Relaxed structures from a DFT study of cyclo[C(CH2CH3)CH2CH2CH2CH2CH2] adsorbed on Ru(10-15)

They can include metastable forms and reference structures, such as a clean host or a free molecule. Learned potentials proposed many of the starting structures, and made any amorphous part.

A slab (C8H15Ru80), relaxed in rev-vdW-DF2 with the first 40 atoms held:
103
Lattice="12.5651 0 0 -1.1695 10.7792 0 0 0 25" pbc="T T F"
Ru 6.883 0.747 6
Ru 6.591 3.442 6
Ru 6.299 6.136 6
Ru 6.006 8.831 6
Ru 0.308 0.034 6.134
Ru 0.016 2.728 6.134
Ru -0.276 5.423 6.134
Ru -0.569 8.118 6.134
Ru 4.544 1.856 6.803
Ru 4.252 4.551 6.803
Ru 3.96 7.246 6.803
Ru 3.667 9.941 6.803
Ru 10.535 1.143 6.937
Ru 10.242 3.838 6.937
Ru 9.95 6.533 6.937
Ru 9.657 9.227 6.937
Ru 2.498 0.271 7.607
Ru 2.205 2.966 7.607
Ru 1.913 5.661 7.607
Ru 1.621 8.355 7.607
Ru 8.196 2.252 7.741
Ru 7.903 4.947 7.741
Ru 7.611 7.642 7.741
Ru 7.318 10.337 7.741
Ru 0.159 1.381 8.411
Ru -0.134 4.075 8.411
Ru -0.426 6.77 8.411
Ru -0.718 9.465 8.411
Ru 6.149 0.667 8.544
Ru 5.857 3.362 8.544
Ru 5.564 6.057 8.544
Ru 5.272 8.752 8.544
Ru 10.385 2.49 9.214
Ru 10.092 5.185 9.214
Ru 9.8 7.88 9.214
Ru 9.508 10.574 9.214
Ru 3.81 1.777 9.348
Ru 3.518 4.471 9.348
Ru 3.225 7.166 9.348
Ru 2.933 9.861 9.348
Ru 8.342 0.911 10.006
Ru 8.056 3.601 10.007
Ru 7.763 6.296 10.006
Ru 7.466 8.984 10.005
Ru 1.768 0.191 10.12
Ru 1.478 2.885 10.12
Ru 1.185 5.581 10.111
Ru 0.893 8.276 10.121
Ru 6.003 2.015 10.794
Ru 5.71 4.71 10.794
Ru 5.419 7.405 10.795
Ru 5.125 10.1 10.795
Ru 11.967 1.284 10.941
Ru 11.674 4 10.937
Ru 11.382 6.681 10.937
Ru 11.088 9.396 10.941
Ru 3.933 0.425 11.645
Ru 3.637 3.125 11.647
Ru 3.344 5.815 11.647
Ru 3.053 8.509 11.647
Ru 9.631 2.412 11.731
Ru 9.331 5.102 11.746
Ru 9.045 7.794 11.733
Ru 8.736 10.489 11.704
Ru 1.588 1.556 12.327
Ru 1.285 4.226 12.317
Ru 0.99 6.924 12.318
Ru 0.714 9.598 12.328
Ru 7.551 0.822 12.472
Ru 7.259 3.518 12.47
Ru 6.968 6.21 12.471
Ru 6.672 8.901 12.471
Ru 11.896 2.69 13.085
Ru 11.599 5.347 13.091
Ru 11.315 8.008 13.082
Ru 5.328 1.944 13.229
Ru 5.031 4.635 13.231
Ru 4.737 7.33 13.231
Ru 4.456 10.028 13.231
Ru 10.961 10.735 13.164
H 9.436 10.5 14.088
H 2.254 1.545 14.486
H 1.329 9.684 14.481
C 9.908 10.619 15.236
C 12.558 0.018 15.261
H 10.349 1.904 15.347
H -0.765 8.653 15.34
H 0.033 2.208 15.351
H 9.111 0.672 15.624
C 2.051 1.462 15.585
H 9.617 9.615 15.588
C 1.11 9.729 15.58
C 10.167 0.921 15.81
C 0.548 1.327 15.801
C -0.392 9.605 15.794
H 3.9 0.364 15.855
H 2.42 2.408 16.013
H 1.64 8.861 16.007
C 2.832 0.266 16.122
H 10.325 1.012 16.896
H 0.332 1.39 16.89
H -0.596 9.501 16.883
H 2.783 0.259 17.227

A slab (C8H15Ru80), relaxed in rev-vdW-DF2 with the first 40 atoms held:
103
Lattice="12.5651 0 0 -1.1695 10.7792 0 0 0 25" pbc="T T F"
Ru 6.883 0.747 6
Ru 6.591 3.442 6
Ru 6.299 6.136 6
Ru 6.006 8.831 6
Ru 0.308 0.034 6.134
Ru 0.016 2.728 6.134
Ru -0.276 5.423 6.134
Ru -0.569 8.118 6.134
Ru 4.544 1.856 6.803
Ru 4.252 4.551 6.803
Ru 3.96 7.246 6.803
Ru 3.667 9.941 6.803
Ru 10.535 1.143 6.937
Ru 10.242 3.838 6.937
Ru 9.95 6.533 6.937
Ru 9.657 9.227 6.937
Ru 2.498 0.271 7.607
Ru 2.205 2.966 7.607
Ru 1.913 5.661 7.607
Ru 1.621 8.355 7.607
Ru 8.196 2.252 7.741
Ru 7.903 4.947 7.741
Ru 7.611 7.642 7.741
Ru 7.318 10.337 7.741
Ru 0.159 1.381 8.411
Ru -0.134 4.075 8.411
Ru -0.426 6.77 8.411
Ru -0.718 9.465 8.411
Ru 6.149 0.667 8.544
Ru 5.857 3.362 8.544
Ru 5.564 6.057 8.544
Ru 5.272 8.752 8.544
Ru 10.385 2.49 9.214
Ru 10.092 5.185 9.214
Ru 9.8 7.88 9.214
Ru 9.508 10.574 9.214
Ru 3.81 1.777 9.348
Ru 3.518 4.471 9.348
Ru 3.225 7.166 9.348
Ru 2.933 9.861 9.348
Ru 8.342 0.911 10.006
Ru 8.056 3.601 10.007
Ru 7.763 6.296 10.006
Ru 7.466 8.984 10.005
Ru 1.768 0.191 10.12
Ru 1.478 2.885 10.12
Ru 1.185 5.581 10.111
Ru 0.893 8.276 10.121
Ru 6.003 2.015 10.794
Ru 5.71 4.71 10.794
Ru 5.419 7.405 10.795
Ru 5.125 10.1 10.795
Ru 11.967 1.284 10.941
Ru 11.674 4 10.937
Ru 11.382 6.681 10.937
Ru 11.088 9.396 10.94
Ru 3.933 0.426 11.645
Ru 3.638 3.125 11.647
Ru 3.344 5.815 11.647
Ru 3.053 8.51 11.647
Ru 9.631 2.412 11.731
Ru 9.331 5.102 11.746
Ru 9.045 7.794 11.733
Ru 8.736 10.49 11.704
Ru 1.587 1.556 12.327
Ru 1.285 4.227 12.317
Ru 0.99 6.925 12.318
Ru 0.714 9.598 12.328
Ru 7.551 0.822 12.471
Ru 7.26 3.518 12.47
Ru 6.968 6.21 12.471
Ru 6.672 8.901 12.471
Ru 11.895 2.69 13.085
Ru 11.599 5.348 13.091
Ru 11.316 8.008 13.082
Ru 5.328 1.943 13.229
Ru 5.031 4.635 13.231
Ru 4.737 7.33 13.231
Ru 4.456 10.028 13.231
Ru 10.96 10.735 13.163
H 9.438 10.495 14.094
H 2.236 1.575 14.466
H 1.337 9.716 14.48
C 9.909 10.612 15.238
C 12.558 0.028 15.258
H 0.008 2.22 15.33
H 10.327 1.888 15.36
H -0.742 8.67 15.355
H 9.104 0.641 15.635
C 2.035 1.498 15.567
H 9.633 9.604 15.589
C 1.122 9.767 15.58
H 3.897 0.422 15.834
C 10.157 0.901 15.819
C 0.534 1.348 15.787
C -0.378 9.629 15.8
H 2.395 2.451 15.986
H 1.663 8.909 16.012
C 2.831 0.314 16.109
H 10.316 0.988 16.905
H 0.319 1.421 16.876
H -0.577 9.534 16.891
H 2.788 0.316 17.214

A slab (C8H15Ru80), relaxed in rev-vdW-DF2 with the first 40 atoms held:
103
Lattice="12.5651 0 0 -1.1695 10.7792 0 0 0 25" pbc="T T F"
Ru 6.883 0.747 6
Ru 6.591 3.442 6
Ru 6.299 6.136 6
Ru 6.006 8.831 6
Ru 0.308 0.034 6.134
Ru 0.016 2.728 6.134
Ru -0.276 5.423 6.134
Ru -0.569 8.118 6.134
Ru 4.544 1.856 6.803
Ru 4.252 4.551 6.803
Ru 3.96 7.246 6.803
Ru 3.667 9.941 6.803
Ru 10.535 1.143 6.937
Ru 10.242 3.838 6.937
Ru 9.95 6.533 6.937
Ru 9.657 9.227 6.937
Ru 2.498 0.271 7.607
Ru 2.205 2.966 7.607
Ru 1.913 5.661 7.607
Ru 1.621 8.355 7.607
Ru 8.196 2.252 7.741
Ru 7.903 4.947 7.741
Ru 7.611 7.642 7.741
Ru 7.318 10.337 7.741
Ru 0.159 1.381 8.411
Ru -0.134 4.075 8.411
Ru -0.426 6.77 8.411
Ru -0.718 9.465 8.411
Ru 6.149 0.667 8.544
Ru 5.857 3.362 8.544
Ru 5.564 6.057 8.544
Ru 5.272 8.752 8.544
Ru 10.385 2.49 9.214
Ru 10.092 5.185 9.214
Ru 9.8 7.88 9.214
Ru 9.508 10.574 9.214
Ru 3.81 1.777 9.348
Ru 3.518 4.471 9.348
Ru 3.225 7.166 9.348
Ru 2.933 9.861 9.348
Ru 8.348 0.905 10.007
Ru 8.056 3.602 10.007
Ru 7.765 6.294 10.017
Ru 7.474 8.993 10.017
Ru 1.768 0.192 10.114
Ru 1.476 2.887 10.114
Ru 1.181 5.577 10.113
Ru 0.889 8.28 10.113
Ru 6.002 2.015 10.793
Ru 5.709 4.712 10.793
Ru 5.401 7.403 10.805
Ru 5.125 10.101 10.793
Ru 11.971 1.299 10.933
Ru 11.677 3.994 10.934
Ru 11.381 6.688 10.936
Ru 11.09 9.384 10.936
Ru 3.328 5.815 11.62
Ru 3.038 8.506 11.621
Ru 3.926 0.421 11.653
Ru 9.627 2.408 11.746
Ru 3.633 3.126 11.653
Ru 9.34 5.099 11.741
Ru 9.051 7.799 11.728
Ru 8.757 10.498 11.741
Ru 1.584 1.535 12.324
Ru 1.281 4.226 12.329
Ru 0.985 6.923 12.317
Ru 0.694 9.618 12.328
Ru 7.55 0.833 12.465
Ru 7.259 3.509 12.466
Ru 6.979 6.194 12.474
Ru 6.686 8.924 12.47
Ru 11.884 2.651 13.081
Ru 11.596 5.351 13.083
Ru 11.306 8.042 13.084
Ru 11.01 10.739 13.081
Ru 5.32 1.944 13.228
Ru 5.023 4.599 13.226
Ru 4.426 10.058 13.228
Ru 4.705 7.33 13.295
H 3.213 7.076 14.405
H 7.439 8.994 14.441
H 7.695 6.337 14.508
C 5.201 7.461 15.364
H 5.233 9.658 15.374
H 5.642 5.33 15.499
C 3.71 7.269 15.47
H 2.976 9.333 15.513
C 7.515 6.423 15.617
C 7.263 8.932 15.554
H 9.133 7.86 15.754
C 5.772 8.791 15.833
H 3.477 6.295 15.935
C 6.026 6.296 15.904
H 7.641 9.895 15.933
H 8.073 5.576 16.048
H 1.785 8.12 15.997
C 8.083 7.76 16.081
C 2.85 8.384 16.06
H 5.6 8.905 16.926
H 5.877 6.231 17.005
H 3.109 8.557 17.116
H 8.089 7.79 17.187

A slab (C8H15Ru80), relaxed in rev-vdW-DF2 with the first 40 atoms held:
103
Lattice="12.5651 0 0 -1.1695 10.7792 0 0 0 25" pbc="T T F"
Ru 6.883 0.747 6
Ru 6.591 3.442 6
Ru 6.299 6.136 6
Ru 6.006 8.831 6
Ru 0.308 0.034 6.134
Ru 0.016 2.728 6.134
Ru -0.276 5.423 6.134
Ru -0.569 8.118 6.134
Ru 4.544 1.856 6.803
Ru 4.252 4.551 6.803
Ru 3.96 7.246 6.803
Ru 3.667 9.941 6.803
Ru 10.535 1.143 6.937
Ru 10.242 3.838 6.937
Ru 9.95 6.533 6.937
Ru 9.657 9.227 6.937
Ru 2.498 0.271 7.607
Ru 2.205 2.966 7.607
Ru 1.913 5.661 7.607
Ru 1.621 8.355 7.607
Ru 8.196 2.252 7.741
Ru 7.903 4.947 7.741
Ru 7.611 7.642 7.741
Ru 7.318 10.337 7.741
Ru 0.159 1.381 8.411
Ru -0.134 4.075 8.411
Ru -0.426 6.77 8.411
Ru -0.718 9.465 8.411
Ru 6.149 0.667 8.544
Ru 5.857 3.362 8.544
Ru 5.564 6.057 8.544
Ru 5.272 8.752 8.544
Ru 10.385 2.49 9.214
Ru 10.092 5.185 9.214
Ru 9.8 7.88 9.214
Ru 9.508 10.574 9.214
Ru 3.81 1.777 9.348
Ru 3.518 4.471 9.348
Ru 3.225 7.166 9.348
Ru 2.933 9.861 9.348
Ru 8.345 0.908 10.004
Ru 8.058 3.6 10.01
Ru 7.762 6.292 10.007
Ru 7.469 8.991 10.006
Ru 1.761 0.193 10.113
Ru 1.477 2.885 10.116
Ru 1.183 5.586 10.112
Ru 0.889 8.28 10.119
Ru 6.006 2.014 10.793
Ru 5.711 4.712 10.794
Ru 5.417 7.404 10.795
Ru 5.123 10.099 10.793
Ru 11.674 3.99 10.935
Ru 11.388 6.687 10.939
Ru 11.975 1.288 10.953
Ru 11.098 9.388 10.954
Ru 3.925 0.423 11.649
Ru 3.637 3.126 11.64
Ru 3.345 5.815 11.644
Ru 3.045 8.51 11.648
Ru 9.631 2.399 11.741
Ru 9.332 5.104 11.744
Ru 9.038 7.79 11.709
Ru 8.755 10.483 11.716
Ru 1.619 1.572 12.32
Ru 1.293 4.231 12.318
Ru 0.986 6.923 12.328
Ru 0.719 9.616 12.318
Ru 7.548 0.822 12.468
Ru 7.256 3.514 12.472
Ru 6.965 6.209 12.472
Ru 6.665 8.9 12.47
Ru 11.906 2.701 13.08
Ru 11.599 5.321 13.079
Ru 11.308 8.027 13.106
Ru 5.318 1.94 13.229
Ru 5.031 4.635 13.232
Ru 4.737 7.331 13.231
Ru 4.446 10.025 13.23
Ru 11.029 10.711 13.189
H 9.673 8.045 14.543
H 0.434 0.792 14.59
H 8.112 10.132 14.637
C 10.222 10.065 15.07
H 11.402 8.206 15.188
H 9.926 0.876 15.255
C 10.337 8.573 15.289
C 8.818 10.561 15.377
C 12.516 0.164 15.527
H 0.466 9.55 15.618
H 12.122 1.036 16.075
H 7.732 8.146 16.201
C 0.014 10.358 16.21
H 1.951 0.356 16.338
H 9.878 6.989 16.701
C 9.842 8.09 16.67
C 8.365 10.129 16.783
C 8.426 8.608 16.928
H 7.339 10.493 16.957
H -0.246 9.966 17.206
H 10.526 8.464 17.452
H 9.007 10.604 17.549
H 8.093 8.297 17.931

A slab (C8H15Ru80), relaxed in rev-vdW-DF2 with the first 40 atoms held:
103
Lattice="12.5651 0 0 -1.1695 10.7792 0 0 0 25" pbc="T T F"
Ru 6.883 0.747 6
Ru 6.591 3.442 6
Ru 6.299 6.136 6
Ru 6.006 8.831 6
Ru 0.308 0.034 6.134
Ru 0.016 2.728 6.134
Ru -0.276 5.423 6.134
Ru -0.569 8.118 6.134
Ru 4.544 1.856 6.803
Ru 4.252 4.551 6.803
Ru 3.96 7.246 6.803
Ru 3.667 9.941 6.803
Ru 10.535 1.143 6.937
Ru 10.242 3.838 6.937
Ru 9.95 6.533 6.937
Ru 9.657 9.227 6.937
Ru 2.498 0.271 7.607
Ru 2.205 2.966 7.607
Ru 1.913 5.661 7.607
Ru 1.621 8.355 7.607
Ru 8.196 2.252 7.741
Ru 7.903 4.947 7.741
Ru 7.611 7.642 7.741
Ru 7.318 10.337 7.741
Ru 0.159 1.381 8.411
Ru -0.134 4.075 8.411
Ru -0.426 6.77 8.411
Ru -0.718 9.465 8.411
Ru 6.149 0.667 8.544
Ru 5.857 3.362 8.544
Ru 5.564 6.057 8.544
Ru 5.272 8.752 8.544
Ru 10.385 2.49 9.214
Ru 10.092 5.185 9.214
Ru 9.8 7.88 9.214
Ru 9.508 10.574 9.214
Ru 3.81 1.777 9.348
Ru 3.518 4.471 9.348
Ru 3.225 7.166 9.348
Ru 2.933 9.861 9.348
Ru 8.347 0.906 10.006
Ru 8.055 3.601 10.007
Ru 7.764 6.296 10.008
Ru 7.471 8.99 10.008
Ru 1.766 0.194 10.115
Ru 1.475 2.884 10.117
Ru 1.181 5.582 10.112
Ru 0.89 8.274 10.115
Ru 6.003 2.016 10.796
Ru 5.709 4.709 10.794
Ru 5.417 7.406 10.793
Ru 5.126 10.101 10.795
Ru 11.968 1.306 10.94
Ru 11.681 3.98 10.935
Ru 11.385 6.698 10.943
Ru 11.095 9.376 10.934
Ru 3.926 0.426 11.648
Ru 3.636 3.119 11.646
Ru 3.343 5.818 11.647
Ru 3.046 8.51 11.648
Ru 9.649 2.412 11.714
Ru 9.34 5.099 11.731
Ru 9.04 7.797 11.744
Ru 8.754 10.496 11.729
Ru 1.576 1.544 12.33
Ru 1.297 4.218 12.317
Ru 0.999 6.93 12.318
Ru 0.706 9.619 12.32
Ru 7.549 0.818 12.471
Ru 7.255 3.519 12.47
Ru 6.967 6.211 12.47
Ru 6.673 8.905 12.47
Ru 11.579 5.359 13.094
Ru 11.308 8.049 13.089
Ru 11.005 10.722 13.09
Ru 5.325 1.942 13.231
Ru 11.945 2.684 13.161
Ru 5.034 4.637 13.23
Ru 4.737 7.331 13.231
Ru 4.446 10.025 13.231
H 9.589 1.069 14.516
H 1.629 4.188 14.837
H 9.582 3.525 14.975
H 11.975 0 15.061
H 11.664 5.165 15.057
C 11.662 2.936 15.292
C 9.578 1.432 15.563
C 10.161 2.843 15.624
C -0.397 4.337 15.671
C 1.11 4.567 15.738
H 0.937 1.85 15.782
H 1.343 5.638 15.824
H 8.519 1.452 15.869
C 11.85 0.482 16.083
C -0.118 1.885 16.096
H 8.799 10.212 16.328
C 10.367 0.455 16.431
H 1.545 4.051 16.608
H 10.028 3.223 16.662
H 11.736 4.596 16.663
H 11.265 10.591 16.734
H -0.112 2.217 17.161
H 10.26 0.736 17.496
